Relaxed structures: Nb2In5

The outermost plane of In on both faces of a (100) film of Nb2In5 was replaced by Al, Zn or Ga. The film has 14 atoms in its cell. They relaxed, at the in-plane lattice that an earlier step gave it.

A (100) film of Nb2In5, about 10 Å thick, relaxed in PBEsol:
14
Lattice="9.9927 0 0 0 2.9559 0 0 0 22.1438" pbc="T T F"
In 9.486 1.478 6.489
Nb 7.069 0 7.018
In 1.822 1.478 8.059
In 4.844 1.478 8.154
In 7.974 1.478 9.295
Nb 3.169 0 10.254
In 0.61 1.478 10.924
In 5.606 1.478 11.22
Nb 8.166 0 11.89
In 2.977 1.478 12.849
In 9.841 1.478 13.989
In 6.819 1.478 14.085
Nb 2.073 0 15.126
In 4.49 1.478 15.654

A (100) film of Nb2In5, about 10 Å thick, with Al for the outermost In, relaxed in PBEsol:
14
Lattice="9.9927 0 0 0 2.9559 0 0 0 22.1656" pbc="T T F"
Al 9.394 1.478 6.738
Nb 7.148 0 7.032
In 1.771 1.478 8.06
In 4.87 1.478 8.162
In 7.988 1.478 9.339
Nb 3.185 0 10.229
In 0.619 1.478 10.93
In 5.615 1.478 11.236
Nb 8.181 0 11.936
In 2.992 1.478 12.827
In 9.866 1.478 14.003
In 6.767 1.478 14.106
Nb 2.152 0 15.134
Al 4.397 1.478 15.427

A (100) film of Nb2In5, about 10 Å thick, with Zn for the outermost In, relaxed in PBEsol:
14
Lattice="9.9927 0 0 0 2.9559 0 0 0 22.1656" pbc="T T F"
Zn 9.409 1.478 6.729
Nb 7.125 0 7.03
In 1.759 1.478 8.02
In 4.872 1.478 8.173
In 7.991 1.478 9.325
Nb 3.19 0 10.235
In 0.627 1.478 10.917
In 5.623 1.478 11.248
Nb 8.187 0 11.931
In 2.995 1.478 12.841
In 9.868 1.478 13.993
In 6.755 1.478 14.146
Nb 2.129 0 15.135
Zn 4.413 1.478 15.437

A (100) film of Nb2In5, about 10 Å thick, with Ga for the outermost In, relaxed in PBEsol:
14
Lattice="9.9927 0 0 0 2.9559 0 0 0 22.1656" pbc="T T F"
Ga 9.402 1.478 6.77
Nb 7.177 0 7.054
In 1.756 1.478 8.046
In 4.888 1.478 8.159
In 7.971 1.478 9.37
Nb 3.173 0 10.198
In 0.606 1.478 10.925
In 5.602 1.478 11.24
Nb 8.17 0 11.968
In 2.975 1.478 12.796
In 9.884 1.478 14.007
In 6.753 1.478 14.119
Nb 2.181 0 15.112
Ga 4.406 1.478 15.396
